Relaxed structures from a DFT study of an N vacancy near the interface of Si3N4 on the polar faces of GaN

They can include metastable forms and reference structures, such as a clean host or a free molecule. Learned potentials proposed many of the starting structures, and made any amorphous part.

A reaction's end (Ga75H22N145Si50, charge +2), relaxed in HSE06:
292
Lattice="11.4786 0 0 -0.4415 11.4701 0 -0.2932 -0.2245 23.9293" pbc="T T T"
N 10.182 1.25 0.439
N 0.055 6.632 0.531
N 9.196 4.405 0.68
N 6.992 1.994 0.839
N 3.845 2.717 0.839
N 0.776 3.58 0.825
N 6.133 5.008 0.775
N 10.56 9.646 0.786
N 4.316 11.077 0.799
N 1.7 0.443 0.869
N 8.37 7.325 0.874
N 5.314 8.104 0.896
N 2.209 8.865 0.868
N 3.095 5.794 0.966
N 7.473 10.512 0.956
Ga 8.751 2.507 1.23
Ga 0.42 1.7 1.342
Ga 10.179 7.843 1.328
Ga 7.115 8.684 1.275
Ga 9.289 11.014 1.325
Ga 6.52 0.301 1.443
Ga 3.392 0.905 1.446
Ga 5.685 3.199 1.399
Ga 2.591 4.079 1.448
Ga 10.961 4.88 1.397
Ga 7.86 5.554 1.444
Ga 4.794 6.305 1.442
Ga 1.788 7.039 1.355
Ga 0.862 10.192 1.373
Ga 3.962 9.33 1.54
N 0.357 1.751 3.329
N 8.797 2.511 3.267
N 10.963 4.836 3.328
N 10.13 7.853 3.298
H 6.238 8.389 3.302
N 7.203 8.687 3.261
N 9.244 10.962 3.301
N 6.521 0.204 3.401
N 3.481 0.944 3.409
N 5.644 3.285 3.373
N 2.56 3.983 3.401
N 7.867 5.554 3.372
N 1.683 7.095 3.358
N 0.803 10.141 3.356
N 4.812 6.374 3.468
N 3.914 9.338 3.488
Ga 7.01 2.016 3.935
Ga 2.981 5.771 3.937
Ga 1.679 0.467 3.972
Ga 10.1 1.261 3.987
Ga 3.9 2.732 4.022
Ga 0.789 3.51 3.987
Ga 9.21 4.267 3.969
Ga 6.102 5.041 4.021
Ga -0.057 6.593 4.007
Ga 8.393 7.317 3.956
Ga 2.058 8.874 4.006
Ga 10.527 9.655 3.966
Ga 7.48 10.488 3.953
Ga 4.343 11.166 4.062
Ga 4.782 7.966 4.543
N 7.001 1.983 5.917
N 0.79 3.509 5.945
N 9.201 4.28 5.923
N 2.992 5.802 5.929
N 8.322 7.34 5.908
N 10.509 9.645 5.928
N 7.438 10.419 5.914
N 1.677 0.457 5.955
N 10.082 1.23 5.95
N 3.893 2.747 5.976
N 6.112 5.027 5.964
N -0.082 6.577 5.955
N 2.099 8.867 5.964
N 4.337 11.166 6.004
Ga 6.555 0.219 6.604
Ga 3.418 0.986 6.632
Ga 0.366 1.733 6.627
Ga 8.754 2.497 6.586
Ga 5.669 3.212 6.599
Ga 2.542 3.996 6.606
Ga 10.964 4.782 6.594
Ga 7.883 5.546 6.567
Ga 1.682 7.076 6.607
Ga 10.113 7.875 6.599
Ga 7.165 8.678 6.597
Ga 0.769 10.169 6.631
Ga 9.223 10.931 6.608
Ga 4.721 6.116 6.655
Ga 3.763 9.48 6.662
N 8.747 2.495 8.531
N 5.656 3.234 8.539
N 10.982 4.786 8.537
N 7.87 5.564 8.492
N 4.775 6.288 8.535
N 1.703 7.084 8.534
N 10.09 7.901 8.537
N 6.972 8.62 8.48
N 3.884 9.347 8.539
N 6.539 0.191 8.552
N 3.436 0.96 8.575
N 0.378 1.723 8.591
N 2.567 4.016 8.554
N 0.803 10.142 8.587
N 9.197 10.902 8.557
Ga 9.199 4.293 9.136
Ga -0.074 6.592 9.147
Ga 8.329 7.337 9.131
Ga 5.221 8.076 9.148
Ga 10.075 1.226 9.2
Ga 6.987 1.98 9.199
Ga 3.887 2.747 9.231
Ga 6.134 5.001 9.176
Ga 2.98 5.791 9.222
Ga 2.104 8.849 9.242
Ga 7.433 10.41 9.204
Ga 4.315 11.152 9.195
Ga 1.692 0.439 9.293
Ga 0.82 3.508 9.253
Ga 10.53 9.677 9.299
N 9.189 4.337 11.049
N 8.33 7.374 11.028
N 10.05 1.235 11.13
N 6.132 4.977 11.107
N 2.998 5.797 11.147
N -0.07 6.63 11.056
N 5.238 8.039 11.063
N 4.273 11.08 11.113
N 6.983 1.957 11.153
N 3.888 2.749 11.172
N 0.821 3.523 11.235
N 2.139 8.826 11.177
N 7.418 10.386 11.153
N 1.704 0.416 11.254
N 10.541 9.736 11.313
Ga 6.467 0.155 11.73
Ga 8.766 2.56 11.705
Ga 10.952 4.861 11.664
Ga 7.864 5.616 11.727
Ga 4.79 6.242 11.72
Ga 10.082 7.891 11.741
Ga 6.989 8.58 11.715
Ga 5.656 3.206 11.793
Ga 1.663 7.046 11.828
Ga 3.924 9.272 11.766
Ga 3.472 0.952 11.871
Ga 0.342 1.704 11.85
Ga 2.597 4.043 11.939
Ga 9.117 10.998 11.886
Ga 0.921 10.098 12.023
H 3.687 1.084 13.443
H 0.201 1.503 13.389
N 8.944 2.944 13.548
N 6.109 0.013 13.557
N 10.795 5.189 13.587
N 8.082 5.763 13.63
N 5.015 6.085 13.604
N 9.988 7.805 13.628
N 6.977 8.263 13.591
N 1.392 7.124 13.738
N 4.055 8.668 13.737
N 2.951 4.269 13.803
N 9.031 -0.014 13.931
N 5.579 3.119 13.873
H -0.018 4.526 14.016
N 1.562 9.807 13.952
H 6.549 3.376 14.09
Si 9.154 4.563 14.084
H 4.262 9.597 14.131
Si 8.396 7.404 14.156
Si 5.492 7.593 14.201
Si -0.225 6.826 14.269
Si 4.553 4.633 14.37
H 0.459 2.647 14.47
Si 2.377 8.329 14.486
H 9.329 10.965 14.487
Si 5.627 1.334 14.608
Si 6.966 11.171 14.627
Si 8.85 1.711 14.717
N 0.558 3.397 15.155
N 7.276 1.365 15.294
Si 2.18 3.902 15.279
Si 0.901 10.594 15.252
N 1.532 0.8 15.509
N 9.208 4.314 15.746
N 10.678 10.645 15.67
N 3.376 2.736 15.85
N 4.67 0.464 15.907
N 10.113 1.831 15.904
N 5.692 7.64 15.905
N 8.465 7.845 15.856
N 6.592 10.165 15.927
N -0.392 6.775 16.012
N 4.707 4.823 16.095
Si 10.621 3.454 16.175
N 2.807 8.036 16.167
Si -0.088 0.799 16.282
Si 3.031 1.174 16.284
H 9.041 5.096 16.364
N 1.953 5.247 16.405
Si 7.037 8.578 16.441
Si 9.805 7.572 16.897
Si 4.377 7.921 16.902
N 1.29 10.018 16.887
Si 5.277 10.858 16.922
Si 4.539 3.332 16.992
H 6.425 2.048 17.084
Si 3.446 5.384 17.21
Si 0.494 5.742 17.154
Si -0.362 10.189 17.291
N 4.247 9.571 17.521
N 11.072 4.207 17.616
Si 2.513 9.161 17.596
N 5.692 2.347 17.731
H 6.81 6.038 17.845
N 2.604 1.346 17.931
N 10.304 8.905 17.93
N -0.137 0.305 17.999
N 9.402 6.421 18.089
N 4.064 6.692 18.102
N 6.846 0.109 18.178
N 3.505 3.995 18.211
N 7.083 8.758 18.152
H 2.056 0.605 18.34
N 0.606 6.742 18.584
H 8.746 2.137 18.673
Si 7.932 5.982 18.797
Si 2.684 2.718 18.945
Si 7.372 10.351 18.878
N 9.655 2.201 19.122
Si 10.068 3.882 19.054
Si 5.908 1.266 19.159
N 8.362 4.421 19.348
N 2.115 8.842 19.33
Si 10.369 0.675 19.411
Si 10.571 6.506 19.371
N 8.982 10.664 19.492
Si 10.113 9.291 19.629
Si 6.501 8.113 19.712
Si 4.277 6.269 19.822
Si 1.609 7.261 19.927
N 4.986 -0.079 19.966
N 1.309 3.023 19.969
N 3.819 2.283 20.138
N 10.938 4.973 20.079
N 5.43 4.895 20.19
N 7.5 6.851 20.248
N 2.567 5.854 20.267
N 9.901 7.768 20.314
N 4.896 7.915 20.271
N 6.642 9.74 20.317
N 6.405 2.469 20.378
Si 7.112 4.042 20.439
N 2.147 0.309 20.511
Si 1.137 4.654 20.602
N -0.023 9.883 20.583
Si 1.72 10.054 20.574
Si 3.779 0.719 20.809
Si 4.903 3.354 20.765
Si 4.783 9.725 20.8
Si 1.139 1.593 21.048
N 10.997 0.93 21.135
H -0.381 10.695 21.098
N 0.703 7.362 21.543
Si 8.695 7.367 21.455
H 0.157 8.221 21.491
N 3.14 9.871 21.677
Si 7.259 10.061 21.912
N 8.375 0.26 22.147
N 7.364 4.305 22.183
H 7.554 0.849 22.31
N 0.79 4.828 22.318
N 8.201 8.722 22.336
N 4.525 3.625 22.428
N 9.554 6.022 22.36
N 5.532 10.124 22.408
N 4.078 0.92 22.492
Si 9.815 1.253 22.483
N 1.679 2.292 22.541
N 10.125 3.03 22.52
H 5.478 6.125 22.569
Si -0.157 6.231 22.619
Si 8.977 4.393 22.825
Si 5.785 4.728 22.936
Si 3.431 2.395 23.04
Si 0.386 3.35 23.026
Si 4.055 10.805 22.957
H 10.184 9.41 23.696
H 8.107 7.137 23.785
H 4.955 7.91 23.806
H 1.995 8.654 23.777
H 7.101 10.465 23.898
